Relaxed surfaces of FeSi (P213)

Miller indices refer to the conventional cell with roughly a = 4.4 Å. A slab's termination, or an adsorbate's site, needn't be the most stable one. Unless it was free, the lattice is the bulk crystal's, which may come from another functional.

A (210) slab (24 Fe and 24 Si atoms, net moment 1.2 μB), relaxed in r2SCAN with the first 16 atoms held:
48
Lattice="4.3921 0 0 -0.1416 10.0353 0 0 0 24.7977" pbc="T T F"
Si 3.627 2.984 11.053
Fe 2.637 7.921 11.077
Fe 3.665 5.323 11.243
Si 2.818 0.334 11.355
Fe 1.507 3.834 11.536
Si 0.518 8.822 11.458
Fe 0.55 1.247 11.708
Si 1.397 6.159 11.754
Si 3.556 7.019 13.044
Fe 2.708 1.92 13.068
Fe 3.594 9.358 13.235
Si 2.747 4.369 13.346
Si 0.588 2.821 13.449
Fe 1.436 7.869 13.528
Si 1.468 0.158 13.745
Fe 0.479 5.282 13.699
Fe 2.883 0.002 7.128
Si 3.604 4.913 7.072
Si 2.792 2.377 7.289
Fe 3.711 7.257 7.333
Si 0.702 0.772 7.445
Fe 1.455 5.849 7.555
Si 1.44 8.231 7.572
Fe 0.557 3.189 7.748
Fe 2.674 3.907 9.092
Si 3.556 9.051 9.083
Fe 3.742 1.337 9.255
Si 2.729 6.319 9.403
Si 0.549 4.767 9.472
Fe 1.431 9.829 9.544
Fe 0.474 7.27 9.627
Si 1.478 2.108 9.758
Si 3.658 1.036 15.025
Fe 2.631 5.957 15.077
Fe 3.65 3.37 15.249
Si 0.495 6.875 15.405
Si 2.663 8.379 15.356
Fe 1.524 1.854 15.482
Si 1.409 4.173 15.745
Fe 0.39 9.309 15.709
Fe 2.544 10.019 17.019
Si 3.458 4.999 17.149
Fe 3.604 7.332 17.249
Si 0.528 0.888 17.419
Si 2.708 2.363 17.416
Fe 0.472 3.23 17.637
Fe 1.309 5.868 17.577
Si 1.391 8.199 17.708

A (111) slab (40 Fe and 40 Si atoms), relaxed in r2SCAN with the first 32 atoms held:
80
Lattice="6.2463 0 0 -0.0298 11.0119 0 0 0 26.6038" pbc="T T F"
Fe 3.881 0.629 10.998
Fe 0.542 3.344 11.041
Fe 0.743 6.134 10.998
Fe 3.65 8.85 11.041
Fe 2.969 4.607 11.071
Fe 6.077 10.113 11.071
Si 4.501 2.846 11.877
Si 1.363 8.351 11.877
Fe 1.457 1.069 12.174
Fe 4.565 6.575 12.174
Si 5.519 0.519 12.848
Si 6.096 4.932 12.81
Si 2.381 6.024 12.848
Si 2.958 10.438 12.81
Si 1.973 3.234 12.888
Si 5.081 8.74 12.888
Fe 3.831 4.335 13.55
Fe 0.693 9.84 13.55
Fe 3.63 1.544 13.594
Fe 6.057 2.807 13.623
Fe 0.492 7.05 13.594
Fe 2.919 8.313 13.623
Si 1.343 1.046 14.43
Si 4.451 6.552 14.43
Fe 1.407 4.775 14.726
Fe 4.515 10.281 14.726
Si 5.061 1.434 15.44
Si 2.938 3.132 15.362
Si 5.469 4.225 15.4
Si 1.923 6.94 15.44
Si 6.047 8.638 15.362
Si 2.331 9.731 15.4
Fe 1.501 4.809 7.207
Fe 4.609 10.315 7.207
Si 5.158 1.497 7.646
Si 2.02 7.003 7.646
Si 3.03 3.099 7.739
Si 5.553 4.082 7.731
Si 6.138 8.605 7.739
Si 2.415 9.588 7.731
Fe 3.003 0.88 8.428
Fe 0.811 2.446 8.447
Fe 3.709 5.298 8.393
Fe 6.111 6.386 8.428
Fe 3.919 7.952 8.447
Fe 0.571 10.804 8.393
Si 1.417 4.659 9.397
Si 4.525 10.165 9.397
Fe 4.585 2.887 9.611
Fe 1.447 8.393 9.611
Si 6.098 1.252 10.261
Si 2.437 2.307 10.291
Si 5.127 5.029 10.306
Si 2.96 6.758 10.261
Si 5.545 7.813 10.291
Si 1.989 10.535 10.306
Fe 0.68 2.522 16.112
Fe 3.788 8.028 16.112
Fe 2.881 1.014 16.202
Fe 3.612 5.256 16.181
Fe 5.989 6.52 16.202
Fe 0.474 10.762 16.181
Si 1.268 4.756 16.941
Si 4.376 10.262 16.941
Fe 4.516 2.986 17.26
Fe 1.378 8.492 17.26
Si 6.051 1.314 17.956
Si 2.325 2.392 18.039
Si 2.913 6.82 17.956
Si 5.433 7.898 18.039
Si 4.972 5.15 18.166
Si 1.834 10.655 18.166
Fe 3.838 0.756 18.668
Fe 0.341 3.471 18.67
Fe 2.77 4.627 18.674
Fe 0.699 6.262 18.668
Fe 3.449 8.977 18.67
Fe 5.878 10.133 18.674
Si 4.269 3.047 19.597
Si 1.131 8.552 19.597

A (201) slab (24 Fe and 24 Si atoms, net moment 0.3 μB), relaxed in r2SCAN:
48
Lattice="4.4414 0 0 0 10.0765 0 0 0 26.2479" pbc="T T F"
Si 1.607 2.885 7.216
Si 0.576 6.794 7.621
Fe 3.82 3.178 7.93
Fe 0.577 0.876 8.088
Fe 2.788 7.09 8.448
Fe 1.651 4.818 8.547
Si 2.82 1.162 8.668
Si 1.477 8.956 8.889
Si 3.832 5.092 9.291
Si 0.77 2.755 9.669
Fe 3.757 9.296 9.824
Fe 0.654 6.854 10.007
Fe 2.901 3.183 10.382
Fe 1.547 0.703 10.495
Si 2.953 7.313 10.787
Si 1.54 4.906 11.006
Si 3.726 1.057 11.303
Si 0.734 8.747 11.537
Fe 3.805 5.262 11.819
Fe 0.633 2.786 11.954
Fe 2.866 9.214 12.358
Fe 1.563 6.736 12.452
Si 2.944 3.274 12.724
Si 1.51 0.868 12.956
Si 3.731 7.085 13.292
Si 0.723 4.68 13.524
Fe 3.783 1.217 13.796
Fe 0.645 8.816 13.89
Fe 2.854 5.167 14.294
Fe 1.585 2.692 14.428
Si 2.954 9.283 14.711
Si 1.505 6.897 14.945
Si 3.761 3.047 15.242
Si 0.732 0.64 15.461
Fe 3.768 7.25 15.753
Fe 0.68 4.771 15.866
Fe 2.875 1.099 16.24
Fe 1.536 8.734 16.424
Si 2.991 5.198 16.579
Si 1.611 2.862 16.957
Si 3.697 9.074 17.359
Si 0.599 6.792 17.58
Fe 3.872 3.135 17.701
Fe 0.567 0.864 17.799
Fe 2.798 7.078 18.16
Fe 1.599 4.776 18.318
Si 2.796 1.16 18.627
Si 3.827 5.068 19.031

A (221) slab (32 Fe and 32 Si atoms, net moment 0.4 μB), relaxed in r2SCAN with the first 24 atoms held:
64
Lattice="6.2463 0 0 3.0585 9.5589 0 0 0 25.6712" pbc="T T F"
Si 4.551 0.851 10.72
Si 2.431 4.174 10.806
Fe 2.969 6.587 10.943
Si 6.146 3.111 11.062
Fe 6.788 5.361 11.251
Fe 4.565 8.778 11.48
Si 2.023 1.496 11.59
Fe 3.881 2.733 11.934
Si 4.501 5.104 12.19
Si 8.627 8.427 12.276
Fe 6.107 1.28 12.413
Si 6.096 7.364 12.532
Fe 3.68 0.055 12.721
Fe 1.457 3.472 12.95
Si 1.973 5.749 13.06
Fe 3.831 6.986 13.404
Si 5.519 3.121 13.746
Si 4.451 9.357 13.66
Fe 6.057 5.533 13.883
Si 2.988 2.058 14.002
Fe 3.63 4.308 14.191
Fe 7.653 7.725 14.42
Si 5.111 0.443 14.53
Fe 0.723 1.679 14.874
Si 8.287 7.979 7.076
Fe 7.747 5.738 7.171
Fe 4.029 9.08 7.533
Si 1.45 1.873 7.78
Si 5.585 5.222 7.925
Fe 6.103 7.617 7.967
Si 2.997 4.252 8.201
Fe 3.715 6.529 8.206
Fe 4.679 0.266 8.516
Si 5.193 2.512 8.664
Fe 7.017 3.767 8.926
Si 7.672 6.184 9.313
Si 5.553 9.524 9.306
Fe 3.045 2.348 9.435
Si 2.976 8.435 9.618
Fe 0.581 1.115 9.819
Fe 4.603 4.528 10.018
Si 5.114 6.789 10.124
Fe 6.969 8.049 10.467
Si 1.383 4.053 15.117
Si 5.448 7.392 15.211
Fe 2.923 0.245 15.392
Si 2.918 6.292 15.496
Fe 3.585 8.571 15.695
Fe 4.574 2.405 15.875
Si 5.006 4.694 16.028
Fe 6.877 5.914 16.268
Si 7.45 8.254 16.559
Si 2.398 2.095 16.774
Fe 2.879 4.433 16.882
Si 6.167 1.043 17.028
Fe 6.679 3.288 17.076
Fe 4.467 6.684 17.433
Si 5.049 9.006 17.589
Fe 3.945 0.677 17.861
Si 4.445 3.117 18.089
Fe 2.805 8.519 18.115
Si 2.27 6.199 18.183
Si 6.208 5.169 18.384
Fe 6.599 7.474 18.551
